Relaxed structures: Co(0001) on TiO2-ended SrTiO3(001) (cubic perovskite structure)

The metal film is strained to fit the substrate, and the learned potential PET-MAD placed it. DFT then relaxed the substrate's upper half and the film's two nearest planes, with the rest of the film rigid.

The substrate's slab alone (45 O, 15 Sr and 15 Ti atoms), relaxed in r2SCAN+rVV10:
75
Lattice="3.8971 7.7941 0 -7.7941 3.8971 0 0 0 28.7538" pbc="T T F"
O -1.949 1.949 5.5
O -5.846 5.846 5.5
O -1.949 5.846 5.5
O 1.948 5.846 5.5
O -1.949 9.743 5.5
Sr -7.793 3.898 5.688
Sr -3.896 3.898 5.688
Sr 0.001 3.898 5.688
Sr -3.896 7.795 5.688
Sr 0.001 7.795 5.688
O -3.897 1.949 7.447
Ti -1.947 1.949 7.4
O 0 1.949 7.447
O -5.844 3.897 7.447
O -1.947 3.897 7.447
Ti -5.844 5.846 7.4
O -3.897 5.846 7.447
Ti -1.947 5.846 7.4
O 0 5.846 7.447
Ti 1.95 5.846 7.4
O -5.844 7.794 7.447
O -1.947 7.794 7.447
O 1.95 7.794 7.447
O -3.897 9.743 7.447
Ti -1.947 9.743 7.4
Sr 0 0 9.417
O -1.949 1.948 9.417
Sr -3.897 3.897 9.417
Sr 0 3.897 9.417
O -5.846 5.846 9.417
O -1.949 5.846 9.417
O 1.949 5.846 9.417
Sr -3.897 7.794 9.417
Sr 0 7.794 9.417
O -1.949 9.743 9.417
Ti -1.944 1.951 11.33
Ti -5.841 5.849 11.329
O -3.9 5.844 11.348
Ti -1.945 5.848 11.33
Ti 1.953 5.85 11.329
O -1.951 7.793 11.349
O 1.946 7.792 11.348
Ti -1.944 9.745 11.329
O -0.002 9.741 11.349
O -0.002 1.947 11.35
O -5.848 3.895 11.353
O -1.951 3.895 11.351
O 1.946 3.896 11.353
O -0.002 5.843 11.351
O -3.899 9.74 11.353
O -1.951 1.941 13.312
O -5.848 5.844 13.316
O -1.957 5.847 13.311
O 1.944 5.849 13.315
O -1.945 9.737 13.316
Sr -7.787 3.9 13.431
Sr -3.893 3.899 13.43
Sr 0.005 3.9 13.43
Sr -3.893 7.798 13.431
Sr 0.005 7.796 13.429
Ti -5.827 5.856 15.147
Ti -1.93 5.858 15.148
Ti 1.966 5.857 15.146
Ti -1.93 9.753 15.146
O -0.013 1.944 15.239
Ti -1.931 1.958 15.151
O -5.856 3.887 15.234
O -1.958 3.888 15.234
O 1.94 3.891 15.234
O -3.91 5.84 15.241
O -0.016 5.84 15.234
O -1.957 7.784 15.242
O 1.939 7.787 15.246
O -3.912 9.736 15.227
O -0.01 9.736 15.243

The substrate's slab alone (45 O, 15 Sr and 15 Ti atoms), relaxed in r2SCAN+rVV10:
75
Lattice="3.8971 7.7941 0 -7.7941 3.8971 0 0 0 28.7538" pbc="T T F"
O -1.949 1.949 5.5
O -5.846 5.846 5.5
O -1.949 5.846 5.5
O 1.948 5.846 5.5
O -1.949 9.743 5.5
Sr -7.793 3.898 5.688
Sr -3.896 3.898 5.688
Sr 0.001 3.898 5.688
Sr -3.896 7.795 5.688
Sr 0.001 7.795 5.688
O -3.897 1.949 7.447
Ti -1.947 1.949 7.4
O 0 1.949 7.447
O -5.844 3.897 7.447
O -1.947 3.897 7.447
Ti -5.844 5.846 7.4
O -3.897 5.846 7.447
Ti -1.947 5.846 7.4
O 0 5.846 7.447
Ti 1.95 5.846 7.4
O -5.844 7.794 7.447
O -1.947 7.794 7.447
O 1.95 7.794 7.447
O -3.897 9.743 7.447
Ti -1.947 9.743 7.4
Sr 0 0 9.417
O -1.949 1.948 9.417
Sr -3.897 3.897 9.417
Sr 0 3.897 9.417
O -5.846 5.846 9.417
O -1.949 5.846 9.417
O 1.949 5.846 9.417
Sr -3.897 7.794 9.417
Sr 0 7.794 9.417
O -1.949 9.743 9.417
Ti -1.934 1.936 11.333
Ti -5.831 5.833 11.333
Ti -1.934 5.833 11.333
Ti 1.963 5.833 11.333
Ti -1.934 9.73 11.333
O -3.904 1.956 11.353
O -0.007 1.956 11.353
O -5.854 3.903 11.353
O -1.958 3.903 11.353
O 1.94 3.903 11.353
O -3.904 5.854 11.353
O -0.007 5.853 11.353
O -1.958 7.8 11.353
O 1.94 7.8 11.353
O -3.904 9.751 11.353
O -1.961 1.96 13.315
O -5.858 5.858 13.315
O -1.961 5.858 13.315
O 1.936 5.858 13.315
O -1.961 9.755 13.315
Sr -3.88 3.88 13.422
Sr 0.018 3.88 13.422
Sr -3.88 7.777 13.422
Sr 0.018 7.777 13.422
Sr -3.88 11.674 13.422
Ti -1.9 1.9 15.153
O -3.938 1.986 15.244
O -0.041 1.986 15.244
O -5.883 3.938 15.244
O -1.986 3.938 15.244
O 1.911 3.938 15.244
Ti -5.797 5.797 15.153
Ti -1.9 5.797 15.153
Ti 1.997 5.797 15.153
O -3.938 5.883 15.244
O -0.041 5.883 15.244
O -1.986 7.835 15.244
O 1.911 7.835 15.244
Ti -1.9 9.694 15.153
O -3.938 9.78 15.244

The strained film alone (60 Co atoms), relaxed in r2SCAN+rVV10:
60
Lattice="3.8971 7.7941 0 -7.7941 3.8971 0 0 0 28.7538" pbc="T T F"
Co -0.216 1.35 17.494
Co -2.554 1.87 17.494
Co 1.343 3.169 17.494
Co -0.996 3.688 17.494
Co -3.334 4.208 17.494
Co -5.672 4.727 17.494
Co 0.563 5.507 17.494
Co -1.775 6.026 17.494
Co -4.113 6.546 17.494
Co 2.122 7.325 17.494
Co -0.216 7.845 17.494
Co -2.554 8.365 17.494
Co -4.893 8.884 17.494
Co -0.995 10.183 17.494
Co -3.334 10.703 17.494
Co -1.228 2.311 19.443
Co -3.566 2.831 19.443
Co -5.904 3.351 19.443
Co 0.331 4.13 19.443
Co -2.007 4.65 19.443
Co -4.345 5.169 19.443
Co -6.684 5.689 19.443
Co 1.89 5.949 19.443
Co -0.448 6.468 19.443
Co -2.787 6.988 19.443
Co -5.125 7.507 19.443
Co 3.449 7.767 19.443
Co 1.111 8.287 19.443
Co -1.228 8.806 19.443
Co -3.566 9.326 19.443
Co -0.219 1.347 21.51
Co -2.558 1.866 21.51
Co 1.339 3.165 21.51
Co -0.999 3.685 21.51
Co -3.337 4.205 21.51
Co -5.675 4.724 21.51
Co 0.56 5.504 21.51
Co -1.778 6.023 21.51
Co -4.116 6.543 21.51
Co 2.119 7.322 21.51
Co -0.219 7.842 21.51
Co -2.558 8.361 21.51
Co -4.896 8.881 21.51
Co -0.999 10.18 21.51
Co -3.337 10.7 21.51
Co -1.259 2.299 23.514
Co -3.597 2.819 23.514
Co -5.935 3.339 23.514
Co 0.3 4.118 23.514
Co -2.038 4.638 23.514
Co -4.376 5.157 23.514
Co -6.714 5.677 23.514
Co 1.859 5.937 23.514
Co -0.479 6.456 23.514
Co -2.817 6.976 23.514
Co -5.156 7.495 23.514
Co 3.418 7.755 23.514
Co 1.08 8.275 23.514
Co -1.259 8.794 23.514
Co -3.597 9.314 23.514
